Relaxed crystal structures

TmCrO4 (I41/amd), relaxed in PBE:
{"group": "I4_1/amd", "origin": 2, "cell": {"a": 7.086, "c": 6.213}, "sites": [["Tm", "4a", 0, 0.75, 0.125], ["Cr", "4b", 0, 0.25, 0.375], ["O", "16h", 0, 0.0655, 0.1991]]}

TmCrO3 (Pnma), relaxed in PBE:
{"group": "Pbnm", "cell": {"a": 5.195, "b": 5.539, "c": 7.517}, "sites": [["Tm", "4c", 0.9789, 0.0729, 0.25], ["Cr", "4b", 0.5, 0, 0], ["O", "4c", 0.1162, 0.4586, 0.25], ["O", "8d", 0.6898, 0.3039, 0.0583]]}

BeAlCrO4 (C2/m), relaxed in PBE:
{"group": "C2/m", "cell": {"a": 9.81, "b": 5.621, "c": 4.513, "beta": 89.93}, "sites": [["Cr", "2c", 0, 0, 0.5], ["Cr", "2b", 0, 0.5, 0], ["Al", "4e", 0.25, 0.25, 0], ["Be", "4i", 0.3306, 0, 0.568], ["O", "4i", 0.3276, 0, 0.2191], ["O", "4i", 0.1805, 0, 0.7491], ["O", "8j", 0.4055, 0.2312, 0.7376]]}

Be2AlCrO5 (Cc), relaxed in PBE:
{"group": "Cc", "cell": {"a": 9.502, "b": 4.932, "c": 7.066, "beta": 111.58}, "sites": [["Cr", "4a", 0.193, 0.0188, 0.386], ["Al", "4a", 0.8038, -0.0267, 0.6367], ["Be", "4a", 0.0326, 0.3144, 0.9688], ["Be", "4a", 0.9631, 0.6849, 0.0486], ["O", "4a", 0.895, 0.3465, 0.0467], ["O", "4a", 0.1058, 0.6433, 0.9818], ["O", "4a", 0.9904, 0.8434, 0.2559], ["O", "4a", 0.8127, 0.8229, 0.8839], ["O", "4a", 0.1875, 0.1877, 0.1315]]}

Be2Al2O5 (C2/c), relaxed in PBE:
{"group": "C2/c", "cell": {"a": 9.366, "b": 4.868, "c": 6.978, "beta": 111.79}, "sites": [["Be", "8f", 0.035, 0.187, 0.4619], ["Al", "8f", 0.1943, 0.4756, 0.8713], ["O", "4e", 0, 0.3517, 0.25], ["O", "8f", 0.1083, 0.1497, 0.9684], ["O", "8f", 0.1892, 0.3208, 0.6256]]}

BeCrBO4 (C2/m), relaxed in PBE:
{"group": "C2/m", "cell": {"a": 9.635, "b": 5.23, "c": 4.446, "beta": 88.49}, "sites": [["Cr", "2a", 0, 0, 0], ["Cr", "2d", 0, 0.5, 0.5], ["B", "4i", 0.6825, 0, 0.8999], ["Be", "4i", 0.1898, 0, 0.6035], ["O", "4i", 0.1815, 0, 0.2427], ["O", "4i", 0.6683, 0, 0.2178], ["O", "8j", 0.3993, 0.2376, 0.2451]]}
